Relaxed structures from a DFT study of these cases:
- the reaction O-H* + HfCp2Me2 → O-Hf(C5H5)2Me* + CH4 (HfCp2Me2 = bis(cyclopentadienyl)dimethylhafnium) at a full inhibitor layer of (dimethylamino)trimethylsilane (bound by SiMe3(NMe2) + H* → SiC3H9* + C2H7N; 2.8 per nm²), less one molecule per cell, on amorphous SiO2 with 4.1 OH per nm²
- bis(cyclopentadienyl)dimethylhafnium adsorbed on a full inhibitor layer of (dimethylamino)trimethylsilane (bound by SiMe3(NMe2) + H* → SiC3H9* + C2H7N; 2.8 per nm²), less one molecule per cell, on amorphous SiO2 with 4.1 OH per nm²
- the reaction O-[C3H9Si]* + HfCp2Me2 → O-Hf(C5H5)2Me* + [C3H9Si]Me (HfCp2Me2 = bis(cyclopentadienyl)dimethylhafnium) at a full inhibitor layer of (dimethylamino)trimethylsilane (bound by SiMe3(NMe2) + H* → SiC3H9* + C2H7N; 2.8 per nm²), less one molecule per cell, on amorphous SiO2 with 4.1 OH per nm²
- the reaction O-H* + HfCp2Me2 → O-Hf(C5H5)2Me* + CH4 (HfCp2Me2 = bis(cyclopentadienyl)dimethylhafnium) at a full inhibitor layer of (dimethylamino)trimethylsilane (bound by SiMe3(NMe2) + H* → SiC3H9* + C2H7N; 2.8 per nm²) on amorphous SiO2 with 4.1 OH per nm²
- bis(cyclopentadienyl)dimethylhafnium adsorbed on a full inhibitor layer of (dimethylamino)trimethylsilane (bound by SiMe3(NMe2) + H* → SiC3H9* + C2H7N; 2.8 per nm²) on amorphous SiO2 with 4.1 OH per nm²
- the reaction O-[C3H9Si]* + HfCp2Me2 → O-Hf(C5H5)2Me* + [C3H9Si]Me (HfCp2Me2 = bis(cyclopentadienyl)dimethylhafnium) at a full inhibitor layer of (dimethylamino)trimethylsilane (bound by SiMe3(NMe2) + H* → SiC3H9* + C2H7N; 2.8 per nm²) on amorphous SiO2 with 4.1 OH per nm²

They can include metastable forms and reference structures, such as a clean host or a free molecule. Learned potentials proposed many of the starting structures, and made any amorphous part.

A slab (C9H36O60Si32), relaxed in r2SCAN+rVV10 with the first 34 atoms held:
137
Lattice="12.0481 0 0 -0.1842 12.0409 0 0 0 27.5" pbc="T T F"
H 6.495 8.504 6
H 1.397 2.37 6.221
H 5.891 4.253 6.189
H 11.44 11.547 6.235
O 0.269 11.591 6.618
O 0.771 2.226 6.933
O 8.161 3.645 7.092
H 10.633 4.226 7.212
Si 6.606 3.958 7.436
Si 6.571 8.685 7.449
Si 0.771 0.764 7.654
O 7.192 10.182 7.743
H 2.94 4.14 7.884
Si 9.444 3.98 8.027
O 5.941 2.668 8.148
O 7.549 7.546 8.092
O 5.076 8.57 8.086
O 2.237 0.405 8.21
O 6.488 5.182 8.481
O 9.145 0.083 8.704
O 11.695 0.874 8.784
O 9.067 5.368 8.81
O 3.884 10.753 8.875
O 9.703 2.679 8.951
Si 7.654 6.183 8.968
Si 7.948 10.878 9
Si 3.326 0.06 9.347
Si 10.2 1.178 9.301
Si 4.285 9.267 9.312
O 8.806 9.659 9.647
O 2.968 8.441 9.835
O 6.863 11.426 10.101
O 5.329 9.28 10.562
O 2.308 11.819 10.685
Si 3.013 4.302 9.33
O 3.03 5.897 9.464
O 4.471 1.162 9.661
Si 5.357 2.515 9.658
O 4.377 3.742 9.99
O 1.799 3.611 10.153
O 7.289 6.45 10.516
Si 2.856 7.023 10.578
O 6.541 2.631 10.766
O 10.341 1.096 10.906
Si 9.219 9.472 11.206
O 1.414 6.785 11.28
O 10.705 10 11.476
O 11.742 3.275 11.564
O 4.137 7.042 11.589
O 9.048 3.181 11.74
Si 1.31 3.328 11.674
O 9.011 7.956 11.701
Si 7.121 11.469 11.718
Si 10.456 2.368 11.916
Si 7.671 7.078 11.943
Si 4.972 8.409 11.922
Si 7.609 2.457 11.967
Si 1.997 0.298 12.13
O 7.906 0.873 12.077
O 8.212 10.362 12.087
O 1.974 1.932 12.211
O 0.311 11.835 12.365
O 6.413 7.967 12.529
O 1.72 4.586 12.646
Si 1.189 6.133 12.756
Si 11.39 10.629 12.8
O 5.926 11.203 12.782
O 3.992 9.261 12.882
O 7.982 5.955 13.051
O 2.747 11.632 13.255
O 10.691 1.863 13.421
O 7.099 2.869 13.449
O 11.736 6.129 13.367
O 0.21 9.392 13.382
O 1.952 7.223 13.708
O 10.285 11.287 13.805
Si 3.356 10.297 13.957
Si 1.142 8.497 14.361
Si 5.941 11.314 14.427
Si 10.229 0.724 14.475
H 4.299 3.5 14.58
Si 8.349 6.178 14.625
H 5.255 4.983 14.703
O 9.708 7.059 14.713
O 6.117 0.841 14.802
Si 7.29 1.941 14.783
H 6.649 7.595 14.83
O 8.699 1.142 14.856
Si 11.239 6.574 14.879
O 2.272 9.522 14.887
H 0.627 3.228 14.999
O 4.525 10.748 14.957
O 7.125 10.512 15.152
H 1.897 2.019 15.256
C 4.647 4.274 15.27
O 8.719 4.816 15.404
O 7.112 6.932 15.355
O 0.125 7.805 15.414
H 3.765 4.81 15.63
H 8.042 4.178 15.714
O 11.113 0.748 15.802
C 1.17 2.664 15.759
O 11.388 5.37 15.94
H 10.579 4.844 16.022
O 7.044 2.908 16.062
H 1.723 3.392 16.359
H 9.29 8.62 16.385
H 9.962 10.25 16.399
Si 5.599 3.544 16.691
H 4.398 1.374 16.835
Si 0.01 1.663 16.812
Si 7.521 10.306 16.777
C 9.226 9.593 16.868
H 10.073 3.086 17.224
H 6.239 8.205 17.166
H 1.417 11.873 17.272
H 8.47 0.577 17.353
H 5.233 9.638 17.427
C 4.619 2.198 17.517
H 6.673 5.641 17.452
H 6.721 0.417 17.559
C 6.232 9.218 17.566
C 7.492 11.942 17.672
C 10.904 2.716 17.833
C 0.945 0.463 17.879
H 3.664 2.616 17.85
C 6.143 4.815 17.927
H 9.514 9.472 17.917
H 11.409 3.58 18.269
H 5.125 1.797 18.397
H 5.279 5.234 18.448
H 0.078 11.849 18.424
H 1.569 0.981 18.612
H 10.464 2.131 18.645
H 6.418 9.153 18.642
H 6.8 4.367 18.678
H 7.629 11.747 18.74

A slab (C9H36O60Si32), relaxed in r2SCAN+rVV10 with the first 34 atoms held:
137
Lattice="12.0481 0 0 -0.1842 12.0409 0 0 0 27.5" pbc="T T F"
H 6.495 8.504 6
H 1.397 2.37 6.221
H 5.891 4.253 6.189
H 11.44 11.547 6.235
O 0.269 11.591 6.618
O 0.771 2.226 6.933
O 8.161 3.645 7.092
H 10.633 4.226 7.212
Si 6.606 3.958 7.436
Si 6.571 8.685 7.449
Si 0.771 0.764 7.654
O 7.192 10.182 7.743
H 2.94 4.14 7.884
Si 9.444 3.98 8.027
O 5.941 2.668 8.148
O 7.549 7.546 8.092
O 5.076 8.57 8.086
O 2.237 0.405 8.21
O 6.488 5.182 8.481
O 9.145 0.083 8.704
O 11.695 0.874 8.784
O 9.067 5.368 8.81
O 3.884 10.753 8.875
O 9.703 2.679 8.951
Si 7.654 6.183 8.968
Si 7.948 10.878 9
Si 3.326 0.06 9.347
Si 10.2 1.178 9.301
Si 4.285 9.267 9.312
O 8.806 9.659 9.647
O 2.968 8.441 9.835
O 6.863 11.426 10.101
O 5.329 9.28 10.562
O 2.308 11.819 10.685
Si 3.014 4.302 9.327
O 3.041 5.898 9.452
O 4.471 1.16 9.661
Si 5.356 2.515 9.656
O 4.374 3.74 9.991
O 1.797 3.615 10.149
O 7.289 6.453 10.515
Si 2.86 7.019 10.568
O 6.543 2.636 10.758
O 10.337 1.099 10.907
Si 9.212 9.479 11.212
O 1.414 6.774 11.259
O 10.692 10.013 11.501
O 11.739 3.275 11.556
O 4.138 7.037 11.584
O 9.042 3.186 11.745
Si 1.307 3.325 11.669
O 9.007 7.961 11.704
Si 7.114 11.476 11.719
Si 10.452 2.373 11.916
Si 7.671 7.078 11.943
Si 4.971 8.406 11.919
Si 7.602 2.463 11.965
Si 1.994 0.294 12.13
O 7.9 0.879 12.072
O 8.202 10.367 12.091
O 1.971 1.929 12.202
O 0.309 11.832 12.372
O 6.41 7.962 12.531
O 1.717 4.582 12.642
Si 1.185 6.129 12.736
Si 11.379 10.64 12.827
O 5.915 11.217 12.781
O 3.991 9.257 12.878
O 7.985 5.95 13.046
O 11.727 6.133 13.333
O 2.74 11.623 13.256
O 10.689 1.877 13.424
O 7.071 2.877 13.439
O 0.183 9.396 13.417
O 1.945 7.223 13.685
O 10.298 11.316 13.846
Si 3.352 10.287 13.956
Si 1.133 8.482 14.363
Si 5.927 11.325 14.426
Si 10.209 0.761 14.493
Si 8.351 6.159 14.62
H 4.239 3.521 14.676
O 9.713 7.035 14.716
O 6.084 0.853 14.805
O 8.664 1.151 14.829
Si 7.259 1.952 14.776
H 5.199 5.003 14.785
H 6.629 7.546 14.817
H 1.889 1.808 14.943
Si 11.243 6.539 14.858
O 2.27 9.504 14.883
O 4.519 10.74 14.956
O 7.122 10.535 15.145
H 0.802 3.191 15.176
C 4.608 4.288 15.363
O 8.723 4.79 15.387
O 7.115 6.911 15.354
O 0.134 7.759 15.414
C 1.368 2.411 15.691
H 8.045 4.16 15.713
H 3.737 4.821 15.754
O 11.025 0.858 15.856
H 10.567 4.778 15.925
O 11.389 5.293 15.874
O 7.028 2.917 16.058
H 2.129 2.91 16.293
H 9.283 8.623 16.316
H 9.974 10.243 16.386
H 1.34 11.297 16.566
Si 5.612 3.552 16.744
Si 0.26 1.376 16.765
C 9.23 9.58 16.833
Si 7.536 10.319 16.763
H 4.405 1.387 16.933
H 6.182 8.256 17.107
H 8.559 0.556 17.354
C 0.959 11.905 17.39
H 6.801 0.463 17.529
H 6.73 5.639 17.473
H 5.252 9.714 17.49
C 4.678 2.197 17.612
C 6.238 9.247 17.559
C 7.549 11.954 17.661
H 11.107 3.269 17.821
H 9.514 9.419 17.877
H 1.996 0.138 18.016
H 3.756 2.61 18.03
C 6.199 4.821 17.963
H 0.294 11.276 17.986
C 11.606 2.365 18.176
H 5.25 1.779 18.442
H 5.35 5.254 18.497
H 6.47 9.114 18.619
H 10.881 1.776 18.743
H 6.864 4.369 18.703
H 7.659 11.755 18.732
H 0.345 2.679 18.867

A slab (C21H52HfO60Si32), relaxed in r2SCAN+rVV10 with the first 34 atoms held:
166
Lattice="12.0481 0 0 -0.1842 12.0409 0 0 0 30" pbc="T T F"
H 6.495 8.504 6
H 1.397 2.37 6.221
H 5.891 4.253 6.189
H 11.44 11.547 6.235
O 0.269 11.591 6.618
O 0.771 2.226 6.933
O 8.161 3.645 7.092
H 10.633 4.226 7.212
Si 6.606 3.958 7.436
Si 6.571 8.685 7.449
Si 0.771 0.764 7.654
O 7.192 10.182 7.744
H 2.94 4.14 7.884
Si 9.444 3.98 8.027
O 5.941 2.668 8.148
O 7.549 7.546 8.092
O 5.076 8.57 8.086
O 2.237 0.405 8.21
O 6.488 5.182 8.481
O 9.145 0.083 8.704
O 11.695 0.874 8.784
O 9.067 5.368 8.81
O 3.884 10.753 8.875
O 9.703 2.679 8.951
Si 7.654 6.183 8.968
Si 7.948 10.878 9.001
Si 3.326 0.06 9.346
Si 10.2 1.178 9.301
Si 4.285 9.267 9.312
O 8.806 9.659 9.647
O 2.968 8.441 9.835
O 6.863 11.426 10.101
O 5.329 9.28 10.562
O 2.308 11.819 10.685
Si 2.998 4.316 9.33
O 2.971 5.906 9.511
O 4.467 1.169 9.665
Si 5.352 2.526 9.66
O 4.367 3.756 9.981
O 1.781 3.609 10.133
O 7.302 6.47 10.512
Si 2.821 7.041 10.623
O 6.527 2.654 10.781
O 10.35 1.11 10.904
Si 9.233 9.497 11.202
O 1.396 6.798 11.385
O 10.714 10.053 11.44
O 11.756 3.294 11.585
O 4.123 7.058 11.612
O 9.053 3.2 11.713
Si 1.326 3.343 11.665
O 9.04 7.982 11.699
Si 7.133 11.485 11.72
Si 10.46 2.388 11.908
Si 7.708 7.089 11.936
Si 4.991 8.409 11.926
Si 7.617 2.478 11.966
Si 2.011 0.329 12.116
O 7.912 0.893 12.06
O 8.231 10.385 12.089
O 2.021 1.958 12.18
O 0.309 11.918 12.349
O 6.432 7.951 12.527
O 1.783 4.577 12.645
Si 11.426 10.672 12.752
O 5.959 11.213 12.808
Si 1.227 6.1 12.868
O 4.029 9.288 12.885
O 8.082 5.948 12.998
O 0.336 9.447 13.217
O 2.758 11.665 13.239
O 10.675 1.868 13.406
O 7.148 2.88 13.464
O 11.87 5.958 13.681
O 1.992 7.241 13.767
O 10.342 11.279 13.814
Si 3.385 10.34 13.935
Si 1.175 8.57 14.287
Si 10.264 0.728 14.472
H 1.603 2.082 14.532
Si 5.951 11.353 14.45
H 4.43 3.549 14.606
H 5.436 5.001 14.605
Si 8.485 6.048 14.574
O 9.772 7.024 14.745
O 6.142 0.883 14.8
Si 7.343 1.956 14.8
O 8.728 1.106 14.88
H 6.723 7.371 14.934
O 2.3 9.568 14.864
O 4.52 10.808 14.959
Si 11.305 6.63 15.094
C 4.815 4.36 15.231
O 8.94 4.643 15.2
H 0.76 3.431 15.297
O 0.087 8.033 15.335
O 7.08 10.535 15.251
O 7.205 6.659 15.366
C 1.369 2.543 15.492
H 3.958 4.946 15.572
H 8.31 4.097 15.701
O 11.19 0.809 15.764
H 2.32 2.863 15.922
O 7.126 2.898 16.104
H 2.357 6.512 16.319
H 1.574 11.273 16.269
O 11.493 5.832 16.468
Si 0.461 1.35 16.59
Si 5.738 3.676 16.696
H 9.72 10.614 16.673
H 4.292 1.67 16.937
H 9.713 8.114 16.875
Si 7.246 10.471 16.928
C 1.345 11.953 17.09
H 7.416 7.976 17.204
H 9.205 0.061 17.306
H 5.753 8.545 17.258
H -0.056 9.438 17.329
C 2.253 6.36 17.384
C 8.967 11.014 17.351
H 2.479 0.278 17.491
H 6.513 0.654 17.52
H 1.842 4.184 17.53
H 7.054 5.634 17.487
C 6.78 8.785 17.55
H 5.034 11.49 17.497
C 4.624 2.482 17.586
C 10.216 8.195 17.825
C 6.08 11.662 17.753
H 3.745 3.044 17.915
H 11.253 3.03 17.862
C 6.344 4.933 17.92
H 0.853 11.383 17.881
C 1.997 5.128 18.026
C 11.855 2.157 18.117
C 11.427 8.89 18.063
H 2.448 8.422 18.184
H 5.496 5.513 18.296
Hf -0.079 6.509 18.322
C 2.286 7.37 18.366
H 9.235 10.703 18.364
H 5.086 2.049 18.473
H 8.399 2.259 18.541
H 6.814 8.804 18.643
H 11.223 1.463 18.678
H 0.613 2.481 18.781
H 6.811 4.431 18.771
H 6.186 11.54 18.836
C 9.797 7.619 19.036
H 9.998 4.778 19.188
H 8.926 6.997 19.177
C 1.893 5.372 19.415
C 11.725 8.776 19.441
C 8.336 2.009 19.599
C 10.975 4.983 19.649
C 2.065 6.756 19.628
H 8.669 0.983 19.746
H 11.484 4.03 19.758
H 7.303 2.103 19.933
H 0.535 9.202 19.938
C 10.735 7.975 20.038
H 8.97 2.686 20.167
H 1.696 4.636 20.177
H 2.034 7.257 20.583
H 10.765 5.358 20.654
H 10.705 7.667 21.071

A slab (C20H48HfO60Si32), relaxed in r2SCAN+rVV10 with the first 34 atoms held:
161
Lattice="12.0481 0 0 -0.1842 12.0409 0 0 0 30" pbc="T T F"
H 6.495 8.504 6
H 1.397 2.37 6.221
H 5.891 4.253 6.189
H 11.44 11.547 6.235
O 0.269 11.591 6.618
O 0.771 2.226 6.933
O 8.161 3.645 7.092
H 10.633 4.226 7.212
Si 6.606 3.958 7.436
Si 6.571 8.685 7.449
Si 0.771 0.764 7.654
O 7.192 10.182 7.744
H 2.94 4.14 7.884
Si 9.444 3.98 8.027
O 5.941 2.668 8.148
O 7.549 7.546 8.092
O 5.076 8.57 8.086
O 2.237 0.405 8.21
O 6.488 5.182 8.481
O 9.145 0.083 8.704
O 11.695 0.874 8.784
O 9.067 5.368 8.81
O 3.884 10.753 8.875
O 9.703 2.679 8.951
Si 7.654 6.183 8.968
Si 7.948 10.878 9.001
Si 3.326 0.06 9.346
Si 10.2 1.178 9.301
Si 4.285 9.267 9.312
O 8.806 9.659 9.647
O 2.968 8.441 9.835
O 6.863 11.426 10.101
O 5.329 9.28 10.562
O 2.308 11.819 10.685
Si 3.002 4.313 9.334
O 2.979 5.905 9.501
O 4.466 1.169 9.664
Si 5.354 2.524 9.659
O 4.374 3.756 9.982
O 1.794 3.615 10.16
O 7.31 6.468 10.514
Si 2.83 7.038 10.616
O 6.536 2.646 10.771
O 10.348 1.103 10.904
Si 9.232 9.494 11.2
O 1.406 6.797 11.373
O 10.713 10.057 11.423
O 11.757 3.277 11.591
O 4.132 7.05 11.603
O 9.059 3.189 11.719
Si 1.324 3.341 11.688
O 9.047 7.979 11.702
Si 7.13 11.477 11.717
Si 10.462 2.372 11.919
Si 7.716 7.085 11.941
Si 4.996 8.402 11.923
Si 7.622 2.467 11.957
Si 2.013 0.332 12.12
O 7.915 0.882 12.06
O 8.225 10.375 12.089
O 2.023 1.962 12.217
O 0.307 11.927 12.338
O 6.435 7.942 12.528
O 1.745 4.583 12.676
Si 11.427 10.676 12.733
O 5.945 11.208 12.792
Si 1.2 6.117 12.854
O 4.029 9.271 12.884
O 8.089 5.943 13.003
O 0.349 9.456 13.185
O 2.76 11.651 13.232
O 10.675 1.852 13.419
O 7.14 2.871 13.449
O 11.802 6.041 13.596
O 1.957 7.236 13.783
O 10.336 11.267 13.794
Si 3.381 10.324 13.931
H 5.546 4.659 14.343
Si 1.153 8.582 14.282
Si 5.941 11.343 14.433
Si 10.248 0.704 14.473
Si 8.479 6.009 14.584
O 6.127 0.873 14.783
Si 7.33 1.943 14.784
H 4.053 3.831 14.781
O 9.732 7.02 14.797
O 8.71 1.09 14.869
H 6.613 7.181 14.923
O 2.296 9.555 14.857
Si 11.291 6.665 15.049
O 4.517 10.793 14.953
C 4.854 4.47 15.164
O 8.971 4.601 15.181
O 7.079 10.523 15.216
H 1.355 2.673 15.263
O 0.031 8.09 15.322
H 4.415 5.429 15.448
O 7.175 6.552 15.384
H 8.339 4.057 15.682
H 2.25 0.012 15.798
O 11.138 0.745 15.786
O 7.106 2.899 16.075
H 0.128 3.54 16.196
C 0.919 2.792 16.262
O 11.598 5.809 16.36
H 2.436 5.245 16.524
Si 5.701 3.674 16.628
H 9.728 10.352 16.622
H 4.259 1.651 16.691
C 1.501 11.946 16.725
Si 0.3 1.139 16.828
H 2.393 7.923 16.765
H 1.151 10.914 16.788
H 1.701 3.179 16.913
Si 7.247 10.417 16.888
H 9.809 8.091 16.987
H 7.296 7.932 17.146
H 5.65 8.559 17.192
C 9.007 10.81 17.301
H 9.149 11.889 17.256
C 4.544 2.437 17.393
C 2.381 5.796 17.45
H 2.387 0.071 17.549
H 6.69 0.667 17.518
H 6.935 5.615 17.549
C 6.683 8.758 17.494
H 5.129 11.598 17.496
C 2.325 7.206 17.569
H 3.638 2.977 17.678
C 6.188 11.689 17.741
C 6.267 4.852 17.944
C 10.17 7.902 17.985
Hf 0.054 6.328 18.238
H 11.785 9.417 18.221
H 4.95 1.973 18.292
H 9.239 10.482 18.315
H 5.402 5.364 18.375
C 11.644 1.029 18.548
H 8.935 6.175 18.625
C 11.224 8.591 18.632
H 6.711 8.761 18.588
H 10.736 1.619 18.68
H 0.02 3.589 18.661
H 6.772 4.31 18.748
C 2.275 5.248 18.745
H 6.294 11.542 18.821
H 11.218 12.024 18.758
C 9.702 6.9 18.851
C 2.201 7.523 18.939
H 2.263 4.201 19.002
H 10.472 4.197 19.095
C 11.546 4.387 19.189
H 0.318 1.36 19.298
H 2.137 8.52 19.348
C 2.153 6.316 19.667
C 11.369 8.031 19.929
C 10.444 6.979 20.055
H 11.804 4.292 20.249
H 2.037 6.217 20.736
H 0.031 8.342 20.68
H 10.327 6.333 20.911

A slab (C9H36O60Si32), relaxed in r2SCAN+rVV10 with the first 34 atoms held:
137
Lattice="12.0481 0 0 -0.1842 12.0409 0 0 0 27.5" pbc="T T F"
H 6.495 8.504 6
H 1.397 2.37 6.221
H 5.891 4.253 6.189
H 11.44 11.547 6.235
O 0.269 11.591 6.618
O 0.771 2.226 6.933
O 8.161 3.645 7.092
H 10.633 4.226 7.212
Si 6.606 3.958 7.436
Si 6.571 8.685 7.449
Si 0.771 0.764 7.654
O 7.192 10.182 7.743
H 2.94 4.14 7.884
Si 9.444 3.98 8.027
O 5.941 2.668 8.148
O 7.549 7.546 8.092
O 5.076 8.57 8.086
O 2.237 0.405 8.21
O 6.488 5.182 8.481
O 9.145 0.083 8.704
O 11.695 0.874 8.784
O 9.067 5.368 8.81
O 3.884 10.753 8.875
O 9.703 2.679 8.951
Si 7.654 6.183 8.968
Si 7.948 10.878 9
Si 3.326 0.06 9.347
Si 10.2 1.178 9.301
Si 4.285 9.267 9.312
O 8.806 9.659 9.647
O 2.968 8.441 9.835
O 6.863 11.426 10.101
O 5.329 9.28 10.562
O 2.308 11.819 10.685
Si 3.015 4.301 9.327
O 3.043 5.897 9.448
O 4.471 1.161 9.66
Si 5.356 2.515 9.656
O 4.375 3.74 9.992
O 1.799 3.613 10.15
O 7.286 6.455 10.513
Si 2.86 7.017 10.565
O 6.542 2.636 10.758
O 10.328 1.094 10.908
O 1.41 6.77 11.246
Si 9.206 9.482 11.216
O 11.735 3.264 11.542
O 10.679 10.025 11.524
O 4.138 7.034 11.581
O 9.039 3.185 11.742
Si 1.301 3.32 11.667
O 9.004 7.963 11.704
Si 7.108 11.476 11.719
Si 10.447 2.369 11.914
Si 7.669 7.076 11.941
Si 4.971 8.402 11.917
Si 7.599 2.463 11.965
Si 1.989 0.293 12.13
O 7.893 0.879 12.079
O 8.194 10.368 12.096
O 1.971 1.93 12.21
O 0.298 11.846 12.36
O 6.408 7.958 12.531
O 1.694 4.581 12.642
Si 1.165 6.128 12.721
Si 11.379 10.655 12.841
O 5.901 11.214 12.77
O 3.992 9.252 12.877
O 7.981 5.939 13.034
O 11.699 6.156 13.298
O 2.722 11.606 13.256
O 10.686 1.886 13.425
O 7.071 2.88 13.439
O 0.197 9.414 13.416
O 1.93 7.21 13.677
O 10.326 11.337 13.892
Si 3.345 10.275 13.955
Si 1.129 8.475 14.354
Si 5.917 11.321 14.414
Si 10.219 0.79 14.519
H 4.238 3.404 14.583
Si 8.337 6.136 14.613
H 5.087 4.948 14.715
O 9.689 7.028 14.713
O 6.088 0.847 14.79
O 8.666 1.162 14.842
Si 7.256 1.953 14.774
Si 11.225 6.543 14.832
H 6.599 7.503 14.807
O 2.283 9.47 14.883
O 4.508 10.747 14.952
O 7.104 10.517 15.13
C 4.537 4.192 15.28
O 7.088 6.87 15.344
O 8.716 4.766 15.374
O 0.111 7.764 15.396
H 8.031 4.156 15.719
H 3.624 4.66 15.659
O 11.399 5.292 15.832
H 1.934 0.089 15.912
O 11.028 0.957 15.877
H 10.605 4.737 15.871
O 6.996 2.915 16.056
H 9.248 8.629 16.273
H 9.927 10.246 16.407
H 1.2 3.068 16.492
Si 5.539 3.512 16.691
H 0.852 10.828 16.701
C 9.185 9.563 16.828
Si 7.481 10.284 16.753
C 1.215 11.851 16.824
H 4.434 1.296 16.864
H 6.178 8.183 17.088
Si 0.011 0.993 17.166
H 8.38 0.571 17.323
C 0.658 2.721 17.374
H 6.588 5.63 17.43
H 5.196 9.62 17.416
C 4.61 2.14 17.534
C 6.192 9.182 17.522
H 6.643 0.353 17.567
H 11.911 3.441 17.568
H 1.944 11.845 17.639
C 7.433 11.911 17.662
H 3.634 2.521 17.847
C 6.044 4.816 17.91
H 9.463 9.359 17.866
H 1.341 2.755 18.228
H 5.124 1.777 18.426
H 5.16 5.247 18.387
H 6.395 9.076 18.592
H 10.504 11.525 18.583
C 11.112 0.485 18.686
H 6.673 4.393 18.696
H 7.602 11.724 18.726
H 10.294 1.176 18.896
H 11.774 0.48 19.557

A slab (C9H36O60Si32), relaxed in r2SCAN+rVV10 with the first 34 atoms held:
137
Lattice="12.0481 0 0 -0.1842 12.0409 0 0 0 27.5" pbc="T T F"
H 6.495 8.504 6
H 1.397 2.37 6.221
H 5.891 4.253 6.189
H 11.44 11.547 6.235
O 0.269 11.591 6.618
O 0.771 2.226 6.933
O 8.161 3.645 7.092
H 10.633 4.226 7.212
Si 6.606 3.958 7.436
Si 6.571 8.685 7.449
Si 0.771 0.764 7.654
O 7.192 10.182 7.743
H 2.94 4.14 7.884
Si 9.444 3.98 8.027
O 5.941 2.668 8.148
O 7.549 7.546 8.092
O 5.076 8.57 8.086
O 2.237 0.405 8.21
O 6.488 5.182 8.481
O 9.145 0.083 8.704
O 11.695 0.874 8.784
O 9.067 5.368 8.81
O 3.884 10.753 8.875
O 9.703 2.679 8.951
Si 7.654 6.183 8.968
Si 7.948 10.878 9
Si 3.326 0.06 9.347
Si 10.2 1.178 9.301
Si 4.285 9.267 9.312
O 8.806 9.659 9.647
O 2.968 8.441 9.835
O 6.863 11.426 10.101
O 5.329 9.28 10.562
O 2.308 11.819 10.685
Si 3.014 4.302 9.327
O 3.042 5.898 9.453
O 4.472 1.16 9.661
Si 5.356 2.515 9.656
O 4.374 3.74 9.991
O 1.796 3.616 10.148
O 7.289 6.452 10.516
Si 2.86 7.019 10.569
O 6.543 2.637 10.759
O 10.337 1.099 10.907
Si 9.212 9.478 11.211
O 1.414 6.774 11.26
O 10.693 10.013 11.5
O 11.738 3.275 11.556
O 4.138 7.038 11.584
O 9.043 3.186 11.746
Si 1.306 3.326 11.669
O 9.008 7.96 11.703
Si 7.115 11.475 11.719
Si 10.452 2.373 11.917
Si 7.67 7.078 11.943
Si 4.971 8.406 11.919
Si 7.602 2.462 11.965
Si 1.994 0.294 12.13
O 7.9 0.879 12.072
O 8.203 10.366 12.091
O 1.971 1.929 12.2
O 0.31 11.832 12.373
O 6.41 7.964 12.53
O 1.717 4.583 12.642
Si 1.184 6.129 12.737
Si 11.38 10.639 12.826
O 5.917 11.216 12.782
O 3.991 9.258 12.878
O 7.983 5.952 13.047
O 11.727 6.133 13.335
O 2.741 11.624 13.255
O 10.691 1.876 13.424
O 7.072 2.876 13.44
O 0.184 9.395 13.416
O 1.946 7.223 13.686
O 10.296 11.314 13.844
Si 3.353 10.288 13.956
Si 1.134 8.482 14.363
Si 5.929 11.325 14.428
Si 10.212 0.759 14.493
H 4.268 3.51 14.631
Si 8.348 6.168 14.622
O 9.712 7.041 14.714
O 6.088 0.852 14.806
O 8.668 1.151 14.83
Si 7.262 1.952 14.777
H 5.203 5.006 14.763
H 6.642 7.576 14.814
H 1.884 1.827 14.938
Si 11.241 6.543 14.86
O 2.271 9.505 14.882
O 4.519 10.741 14.956
O 7.122 10.532 15.148
H 0.783 3.199 15.17
C 4.613 4.28 15.327
O 7.113 6.929 15.35
O 8.715 4.803 15.396
O 0.135 7.76 15.415
C 1.358 2.426 15.686
H 8.039 4.169 15.716
H 3.728 4.798 15.706
O 11.031 0.851 15.854
H 10.558 4.789 15.933
O 11.383 5.297 15.877
O 7.028 2.919 16.057
H 2.115 2.935 16.286
H 9.957 10.195 16.336
H 9.257 8.579 16.395
H 1.378 11.323 16.56
Si 5.602 3.556 16.725
Si 0.262 1.381 16.763
C 9.221 9.569 16.845
Si 7.53 10.315 16.768
H 4.405 1.385 16.921
H 6.163 8.261 17.116
H 8.56 0.553 17.351
C 0.976 11.917 17.384
H 6.804 0.464 17.535
H 6.722 5.642 17.453
H 5.242 9.725 17.491
C 4.667 2.203 17.595
C 6.224 9.252 17.563
C 7.55 11.952 17.662
H 11.082 3.253 17.826
C 6.166 4.84 17.939
H 9.529 9.479 17.891
H 1.999 0.157 18.026
H 3.737 2.613 18.001
H 0.312 11.272 17.965
C 11.604 2.361 18.177
H 5.234 1.796 18.434
H 5.303 5.293 18.432
H 6.453 9.122 18.625
H 6.797 4.397 18.714
H 7.666 11.755 18.733
H 10.898 1.758 18.753
H 0.344 2.693 18.858
